Relaxed crystal structures

AgVF6 (P42/mcm), relaxed in r2SCAN+U:
{"group": "P4_2/mcm", "cell": {"a": 4.792, "c": 9.139}, "sites": [["Ag", "2b", 0, 0, 0.25], ["V", "2c", 0.5, 0.5, 0], ["F", "4i", 0.236, 0.236, 0], ["F", "8o", 0.3128, 0.3128, 0.3624]]}

NiVF8 (C2/m), relaxed in r2SCAN+U:
{"group": "C2/m", "cell": {"a": 9.606, "b": 5.398, "c": 4.669, "beta": 91.73}, "sites": [["Ni", "2a", 0, 0, 0], ["V", "2d", 0, 0.5, 0.5], ["F", "4i", 0.1579, 0, 0.1925], ["F", "4i", 0.3448, 0, 0.6737], ["F", "8j", 0.0676, 0.2608, 0.7437]]}

NiVF8 (P-1), relaxed in r2SCAN+U:
{"group": "P-1", "cell": {"a": 4.954, "b": 5.039, "c": 11.133, "alpha": 92.19, "beta": 82.9, "gamma": 90.68}, "sites": [["Ni", "1a", 0, 0, 0], ["Ni", "1e", 0.5, 0.5, 0], ["V", "2i", 0.1588, 0.3076, 0.2959], ["F", "2i", 0.1816, 0.2959, 0.9568], ["F", "2i", 0.6923, 0.1815, 0.0389], ["F", "2i", 0.0777, 0.0412, 0.1517], ["F", "2i", 0.3419, 0.5025, 0.1726], ["F", "2i", 0.8707, 0.4662, 0.2627], ["F", "2i", 0.4401, 0.103, 0.2819], ["F", "2i", 0.2432, 0.5162, 0.4087], ["F", "2i", 0.9667, 0.0831, 0.3825]]}

LiVF6 (R-3), relaxed in r2SCAN+U:
{"group": "R-3", "cell": {"a": 5.029, "c": 13.165}, "sites": [["V", "3a", 0, 0, 0], ["Li", "3b", 0, 0, 0.5], ["F", "18f", 0.2598, 0.3114, 0.0781]]}

V2F9 (P1), relaxed in r2SCANh:
{"group": "P1", "cell": {"a": 4.865, "b": 4.945, "c": 6.993, "alpha": 83.8, "beta": 103.72, "gamma": 119.9}, "sites": [["V", "1a", 0.388, 0.667, 0.164], ["V", "1a", 0.5831, 0.3193, 0.7942], ["F", "1a", 0.382, 0.0117, -0.0288], ["F", "1a", -0.0268, 0.3827, -0.0328], ["F", "1a", 0.5841, 0.5934, -0.0335], ["F", "1a", 0.4102, 0.3568, 0.2949], ["F", "1a", 0.7606, 0.9505, 0.2759], ["F", "1a", 0.1228, 0.68, 0.2787], ["F", "1a", 0.818, 0.6319, 0.6693], ["F", "1a", 0.2227, 0.2804, 0.667], ["F", "1a", 0.5766, 0.0444, 0.6657]]}
